Relaxed structures from a DFT study of CH2CH2I adsorbed on Mo(110)

They can include metastable forms and reference structures, such as a clean host or a free molecule. Learned potentials proposed many of the starting structures, and made any amorphous part.

A slab (C2H4IMo64), relaxed in rev-vdW-DF2 with the first 32 atoms held:
71
Lattice="10.9074 0 0 -3.6358 10.2836 0 0 0 25" pbc="T T F"
Mo 0 0 6
Mo 2.727 0 6
Mo 5.454 0 6
Mo 8.181 0 6
Mo -0.909 2.571 6
Mo 1.818 2.571 6
Mo 4.545 2.571 6
Mo 7.272 2.571 6
Mo -1.818 5.142 6
Mo 0.909 5.142 6
Mo 3.636 5.142 6
Mo 6.363 5.142 6
Mo -2.727 7.713 6
Mo 0 7.713 6
Mo 2.727 7.713 6
Mo 5.454 7.713 6
Mo 0.909 1.285 8.226
Mo 3.636 1.285 8.226
Mo 6.363 1.285 8.226
Mo 9.089 1.285 8.226
Mo 0 3.856 8.226
Mo 2.727 3.856 8.226
Mo 5.454 3.856 8.226
Mo 8.181 3.856 8.226
Mo -0.909 6.427 8.226
Mo 1.818 6.427 8.226
Mo 4.545 6.427 8.226
Mo 7.272 6.427 8.226
Mo -1.818 8.998 8.226
Mo 0.909 8.998 8.226
Mo 3.636 8.998 8.226
Mo 6.363 8.998 8.226
Mo -0.001 0.001 10.468
Mo 2.725 0 10.464
Mo 8.18 0 10.467
Mo -0.909 2.572 10.467
Mo 1.816 2.557 10.451
Mo 4.539 2.569 10.465
Mo 7.271 2.572 10.457
Mo -1.816 5.143 10.459
Mo 0.915 5.138 10.47
Mo 3.633 5.144 10.463
Mo 6.363 5.148 10.465
Mo -2.728 7.714 10.464
Mo 0 7.712 10.458
Mo 2.732 7.709 10.471
Mo 5.466 7.719 10.451
Mo 1.818 10.282 10.459
Mo 0.918 1.287 12.606
Mo 3.635 1.306 12.602
Mo 6.363 1.281 12.608
Mo 9.094 1.282 12.595
Mo 5.521 3.809 12.587
Mo -0.016 3.857 12.59
Mo 2.752 3.873 12.632
Mo 8.185 3.857 12.608
Mo -0.907 6.421 12.591
Mo 1.807 6.435 12.642
Mo 4.537 6.398 12.632
Mo 7.252 6.421 12.602
Mo -1.819 8.999 12.594
Mo 0.915 8.999 12.592
Mo 3.63 9.012 12.59
Mo 6.364 8.989 12.606
C 3.008 5.585 14.398
H 3.056 4.464 14.624
H 4.081 5.913 14.625
H 1.119 5.815 15.48
C 2.148 6.193 15.477
H 2.165 7.288 15.484
I 2.886 5.663 17.518

A slab (C2H4IMo64), relaxed in rev-vdW-DF2 with the first 32 atoms held:
71
Lattice="10.9074 0 0 -3.6358 10.2836 0 0 0 25" pbc="T T F"
Mo 0 0 6
Mo 2.727 0 6
Mo 5.454 0 6
Mo 8.181 0 6
Mo -0.909 2.571 6
Mo 1.818 2.571 6
Mo 4.545 2.571 6
Mo 7.272 2.571 6
Mo -1.818 5.142 6
Mo 0.909 5.142 6
Mo 3.636 5.142 6
Mo 6.363 5.142 6
Mo -2.727 7.713 6
Mo 0 7.713 6
Mo 2.727 7.713 6
Mo 5.454 7.713 6
Mo 0.909 1.285 8.226
Mo 3.636 1.285 8.226
Mo 6.363 1.285 8.226
Mo 9.089 1.285 8.226
Mo 0 3.856 8.226
Mo 2.727 3.856 8.226
Mo 5.454 3.856 8.226
Mo 8.181 3.856 8.226
Mo -0.909 6.427 8.226
Mo 1.818 6.427 8.226
Mo 4.545 6.427 8.226
Mo 7.272 6.427 8.226
Mo -1.818 8.998 8.226
Mo 0.909 8.998 8.226
Mo 3.636 8.998 8.226
Mo 6.363 8.998 8.226
Mo 2.704 0.001 10.447
Mo 0.93 5.155 10.438
Mo 4.533 10.271 10.447
Mo 5.441 0 10.461
Mo 10.902 0.003 10.458
Mo 1.816 2.569 10.463
Mo 4.556 2.571 10.461
Mo 7.285 2.591 10.455
Mo 9.996 2.57 10.473
Mo -1.808 5.142 10.479
Mo 3.645 5.142 10.466
Mo 6.365 5.145 10.459
Mo -0.003 7.712 10.472
Mo 2.732 7.714 10.465
Mo 5.448 7.716 10.467
Mo 8.176 7.708 10.461
Mo 6.367 1.228 12.628
Mo 0.978 1.259 12.631
Mo 3.612 1.321 12.635
Mo 9.143 1.256 12.607
Mo 0.046 3.859 12.613
Mo 2.68 3.892 12.591
Mo 8.114 3.915 12.633
Mo -0.917 6.447 12.593
Mo 1.821 6.426 12.611
Mo 4.535 6.421 12.602
Mo 7.269 6.419 12.612
Mo -1.832 9.007 12.605
Mo 0.906 8.966 12.566
Mo 3.646 8.987 12.636
Mo 6.362 9.009 12.599
Mo 5.435 3.812 12.654
C 5.171 1.91 14.408
H 4.116 1.573 14.672
C 6.209 0.945 14.833
H 5.289 2.949 14.814
I 9.541 2.945 14.896
H 5.835 0.003 15.249
H 7.064 1.341 15.389

A slab (C2H4IMo64), relaxed in rev-vdW-DF2 with the first 32 atoms held:
71
Lattice="10.9074 0 0 -3.6358 10.2836 0 0 0 25" pbc="T T F"
Mo 0 0 6
Mo 2.727 0 6
Mo 5.454 0 6
Mo 8.181 0 6
Mo -0.909 2.571 6
Mo 1.818 2.571 6
Mo 4.545 2.571 6
Mo 7.272 2.571 6
Mo -1.818 5.142 6
Mo 0.909 5.142 6
Mo 3.636 5.142 6
Mo 6.363 5.142 6
Mo -2.727 7.713 6
Mo 0 7.713 6
Mo 2.727 7.713 6
Mo 5.454 7.713 6
Mo 0.909 1.285 8.226
Mo 3.636 1.285 8.226
Mo 6.363 1.285 8.226
Mo 9.089 1.285 8.226
Mo 0 3.856 8.226
Mo 2.727 3.856 8.226
Mo 5.454 3.856 8.226
Mo 8.181 3.856 8.226
Mo -0.909 6.427 8.226
Mo 1.818 6.427 8.226
Mo 4.545 6.427 8.226
Mo 7.272 6.427 8.226
Mo -1.818 8.998 8.226
Mo 0.909 8.998 8.226
Mo 3.636 8.998 8.226
Mo 6.363 8.998 8.226
Mo 1.827 2.586 10.447
Mo 6.384 5.16 10.444
Mo 2.727 7.707 10.45
Mo 5.438 7.704 10.439
Mo 0.002 0.002 10.471
Mo 5.445 0.001 10.469
Mo 8.177 0.003 10.47
Mo -0.906 2.566 10.463
Mo 4.548 2.564 10.46
Mo 7.278 2.571 10.473
Mo -1.813 5.143 10.458
Mo 0.911 5.136 10.463
Mo 3.64 5.134 10.466
Mo -0.002 7.713 10.465
Mo 8.175 7.717 10.48
Mo -0.934 10.272 10.452
Mo 0.886 1.32 12.61
Mo 3.687 1.339 12.639
Mo 9.021 1.315 12.631
Mo 0.002 3.84 12.606
Mo 2.718 3.85 12.643
Mo 8.184 3.842 12.613
Mo 5.462 3.889 12.592
Mo -0.924 6.418 12.609
Mo 1.845 6.388 12.599
Mo 4.52 6.445 12.596
Mo 7.286 6.409 12.587
Mo -1.737 8.954 12.639
Mo 0.918 8.973 12.583
Mo 3.643 8.981 12.609
Mo 6.328 9.001 12.614
Mo 6.389 1.214 12.684
C 4.204 2.931 14.38
C 4.779 1.547 14.524
H 5.031 3.706 14.582
H 5.886 1.571 14.764
I -3.138 9.94 14.897
H 3.405 3.212 15.091
H 4.317 0.87 15.257

A slab (C2H4IMo64), relaxed in rev-vdW-DF2 with the first 32 atoms held:
71
Lattice="10.9074 0 0 -3.6358 10.2836 0 0 0 25" pbc="T T F"
Mo 0 0 6
Mo 2.727 0 6
Mo 5.454 0 6
Mo 8.181 0 6
Mo -0.909 2.571 6
Mo 1.818 2.571 6
Mo 4.545 2.571 6
Mo 7.272 2.571 6
Mo -1.818 5.142 6
Mo 0.909 5.142 6
Mo 3.636 5.142 6
Mo 6.363 5.142 6
Mo -2.727 7.713 6
Mo 0 7.713 6
Mo 2.727 7.713 6
Mo 5.454 7.713 6
Mo 0.909 1.285 8.226
Mo 3.636 1.285 8.226
Mo 6.363 1.285 8.226
Mo 9.089 1.285 8.226
Mo 0 3.856 8.226
Mo 2.727 3.856 8.226
Mo 5.454 3.856 8.226
Mo 8.181 3.856 8.226
Mo -0.909 6.427 8.226
Mo 1.818 6.427 8.226
Mo 4.545 6.427 8.226
Mo 7.272 6.427 8.226
Mo -1.818 8.998 8.226
Mo 0.909 8.998 8.226
Mo 3.636 8.998 8.226
Mo 6.363 8.998 8.226
Mo -0.9 2.585 10.447
Mo 3.657 5.16 10.444
Mo 0 7.707 10.45
Mo 2.711 7.704 10.44
Mo 2.718 0.001 10.469
Mo 5.449 0.004 10.47
Mo 8.182 0.001 10.471
Mo 1.822 2.564 10.46
Mo 4.551 2.571 10.473
Mo 7.275 2.566 10.463
Mo -1.815 5.136 10.463
Mo 0.914 5.134 10.466
Mo 6.368 5.142 10.458
Mo 5.448 7.716 10.48
Mo 8.179 7.713 10.465
Mo 7.246 10.271 10.452
Mo 0.959 1.338 12.639
Mo 6.295 1.315 12.631
Mo 9.067 1.32 12.61
Mo -0.009 3.85 12.644
Mo 5.457 3.841 12.613
Mo 8.183 3.84 12.606
Mo 2.735 3.888 12.591
Mo -0.881 6.389 12.599
Mo 1.793 6.445 12.596
Mo 4.559 6.409 12.587
Mo 7.257 6.417 12.609
Mo -1.809 8.973 12.584
Mo 0.916 8.981 12.609
Mo 3.601 9.001 12.614
Mo 6.443 8.954 12.639
Mo 3.662 1.213 12.685
C 1.476 2.929 14.379
C 2.049 1.544 14.525
H 2.305 3.703 14.58
H 3.155 1.566 14.769
I 5.042 9.94 14.897
H 0.678 3.213 15.09
H 1.584 0.868 15.257

A slab (C2H4IMo64), relaxed in rev-vdW-DF2 with the first 32 atoms held:
71
Lattice="10.9074 0 0 -3.6358 10.2836 0 0 0 25" pbc="T T F"
Mo 0 0 6
Mo 2.727 0 6
Mo 5.454 0 6
Mo 8.181 0 6
Mo -0.909 2.571 6
Mo 1.818 2.571 6
Mo 4.545 2.571 6
Mo 7.272 2.571 6
Mo -1.818 5.142 6
Mo 0.909 5.142 6
Mo 3.636 5.142 6
Mo 6.363 5.142 6
Mo -2.727 7.713 6
Mo 0 7.713 6
Mo 2.727 7.713 6
Mo 5.454 7.713 6
Mo 0.909 1.285 8.226
Mo 3.636 1.285 8.226
Mo 6.363 1.285 8.226
Mo 9.089 1.285 8.226
Mo 0 3.856 8.226
Mo 2.727 3.856 8.226
Mo 5.454 3.856 8.226
Mo 8.181 3.856 8.226
Mo -0.909 6.427 8.226
Mo 1.818 6.427 8.226
Mo 4.545 6.427 8.226
Mo 7.272 6.427 8.226
Mo -1.818 8.998 8.226
Mo 0.909 8.998 8.226
Mo 3.636 8.998 8.226
Mo 6.363 8.998 8.226
Mo 7.284 2.584 10.435
Mo 3.649 5.148 10.441
Mo -0.003 7.692 10.438
Mo 7.274 10.272 10.45
Mo 5.455 0.001 10.463
Mo 8.18 0.003 10.472
Mo -0.904 2.563 10.472
Mo 1.813 2.558 10.454
Mo 4.539 2.581 10.484
Mo -1.819 5.145 10.456
Mo 0.928 5.124 10.481
Mo 6.36 5.142 10.463
Mo -2.728 7.718 10.467
Mo 2.721 7.712 10.47
Mo 5.449 7.718 10.471
Mo -0.907 10.277 10.474
Mo 0.953 1.296 12.65
Mo 3.616 1.295 12.612
Mo 6.401 1.274 12.617
Mo 9.072 1.282 12.589
Mo -0.071 3.897 12.615
Mo 5.467 3.875 12.595
Mo 8.173 3.863 12.603
Mo -0.919 6.428 12.602
Mo 1.822 6.433 12.595
Mo 4.544 6.42 12.602
Mo 7.281 6.43 12.598
Mo -1.829 8.998 12.597
Mo 0.932 8.965 12.613
Mo 3.694 8.957 12.618
Mo 6.368 9.015 12.616
Mo 2.728 3.821 12.746
C 1.207 3.013 14.343
H 0.256 3.569 14.649
H 1.077 1.93 14.675
I 4.982 0.325 14.912
C 2.405 3.664 14.915
H 3.134 3.017 15.413
H 2.231 4.604 15.448
